Relaxed surfaces of MgCd2As2 (P-3m1)

Miller indices refer to the conventional cell with roughly a = 4.3 Å, c = 6.9 Å. A slab's termination, or an adsorbate's site, needn't be the most stable one. Unless it was free, the lattice is the bulk crystal's, which may come from another functional.

A (10-11) slab (10 As, 10 Cd and 5 Mg atoms), relaxed in r2SCAN+rVV10:
25
Lattice="4.2799 0 0 2.1399 7.8574 0 0 0 29.3824" pbc="T T F"
Cd 2.135 1.633 7.462
As 4.275 0.054 7.664
As 2.137 4.199 8.284
Mg 4.277 6.068 8.358
Cd 4.277 2.831 9.203
Cd 4.277 0.007 10.359
As 4.276 6.285 11.061
Mg 2.137 4.388 11.269
As 4.28 2.479 11.84
Cd 2.139 0.932 12.389
Cd 4.278 6.033 13.744
As 2.138 4.503 14.305
Mg 4.28 2.612 14.691
As 2.142 0.721 15.078
Cd 2.141 7.048 15.638
Cd 2.141 4.292 16.993
As 4.28 2.746 17.543
Mg 2.143 0.836 18.113
As 2.143 6.796 18.322
Cd 4.283 5.217 19.023
Cd 4.283 2.393 20.179
Mg 2.143 7.013 21.025
As 2.142 1.026 21.098
As 4.285 5.17 21.719
Cd 2.145 3.591 21.92

A (01-11) slab (10 As, 10 Cd and 5 Mg atoms), relaxed in r2SCAN+rVV10:
25
Lattice="4.2799 0 0 -2.1399 7.8574 0 0 0 30.4075" pbc="T T F"
As 2.133 5.968 7.016
Cd -0.007 5.82 8.363
Cd 2.131 3.743 8.615
Mg 2.134 7.817 9.115
As -0.01 2.567 9.767
As -0.005 7.197 10.718
Cd -0.004 4.492 11.67
Mg 2.136 1.838 11.773
Cd 2.134 6.709 12.258
As 2.135 4.18 13.34
As 0.002 1.091 13.75
Cd 2.139 6.314 15.144
Mg 0 3.497 15.204
Cd 2.141 0.679 15.263
As -0.002 5.902 16.657
As 2.145 2.814 17.068
Cd 2.146 0.285 18.149
Mg 2.143 5.155 18.635
Cd 0.004 2.501 18.738
As 2.145 7.654 19.69
As 0.01 4.427 20.64
Mg 0.006 7.034 21.293
Cd 2.149 3.251 21.792
Cd 0.007 1.174 22.045
As 2.147 1.025 23.392

A (10-12) slab (24 As, 24 Cd and 12 Mg atoms), relaxed in r2SCAN+rVV10 with the first 30 atoms held:
60
Lattice="8.5598 0 0 0 10.1465 0 0 0 29.5651" pbc="T T F"
As 2.14 2.813 12.009
As 6.42 2.813 12.009
Cd 0 1.168 12.059
Cd 4.28 1.168 12.059
Mg 0 4.731 12.252
Mg 4.28 4.731 12.252
Cd 0 8.293 12.445
Cd 4.28 8.293 12.445
As 2.14 6.649 12.494
As 6.42 6.649 12.494
As 0 0.105 14.54
As 4.28 0.105 14.54
Cd 2.14 8.607 14.59
Cd 6.42 8.607 14.59
Mg 2.14 2.023 14.783
Mg 6.42 2.023 14.783
As 0 3.941 15.025
As 4.28 3.941 15.025
Cd 2.14 5.585 14.975
Cd 6.42 5.585 14.975
Cd 0 5.899 17.12
Cd 4.28 5.899 17.12
As 2.14 7.544 17.071
As 6.42 7.544 17.071
Mg 0 9.461 17.313
Mg 4.28 9.461 17.313
Cd 0 2.877 17.506
Cd 4.28 2.877 17.506
As 2.14 1.233 17.556
As 6.42 1.233 17.556
As 2.07 2.166 7.319
As 6.49 2.166 7.319
Cd 0 3.82 7.567
Mg 0 0.712 7.736
Cd 4.28 3.489 7.688
As 4.28 5.589 9.348
As 0 5.846 9.26
Cd 2.051 4.086 9.669
Cd 6.509 4.086 9.669
Cd 2.277 0.968 9.756
Cd 6.283 0.968 9.756
Mg 2.192 7.423 9.887
Mg 6.368 7.423 9.887
As 0 9.397 9.92
As 4.28 9.31 9.958
As 0 4.795 19.645
As 4.28 4.882 19.607
Mg 2.192 6.769 19.678
Mg 6.368 6.769 19.678
Cd 2.277 3.077 19.809
Cd 6.283 3.077 19.809
Cd 2.051 10.107 19.896
Cd 6.509 10.107 19.896
As 4.28 8.603 20.217
As 0 8.346 20.305
Mg 0 3.334 21.829
Cd 4.28 0.557 21.877
Cd 0 0.226 21.998
As 2.07 1.879 22.246
As 6.49 1.879 22.246

A (0001) slab (4 As, 4 Cd and 2 Mg atoms), relaxed in r2SCAN+rVV10:
10
Lattice="4.2799 0 0 -2.1399 3.7065 0 0 0 26.4552" pbc="T T F"
Cd 2.14 1.235 7.392
As 0 2.471 8.185
Mg 0 0 9.775
As 2.14 1.235 11.249
Cd 0 2.471 12.339
Cd 2.14 1.235 14.117
As 0 2.471 15.206
Mg 0 0 16.68
As 2.14 1.235 18.271
Cd 0 2.471 19.063
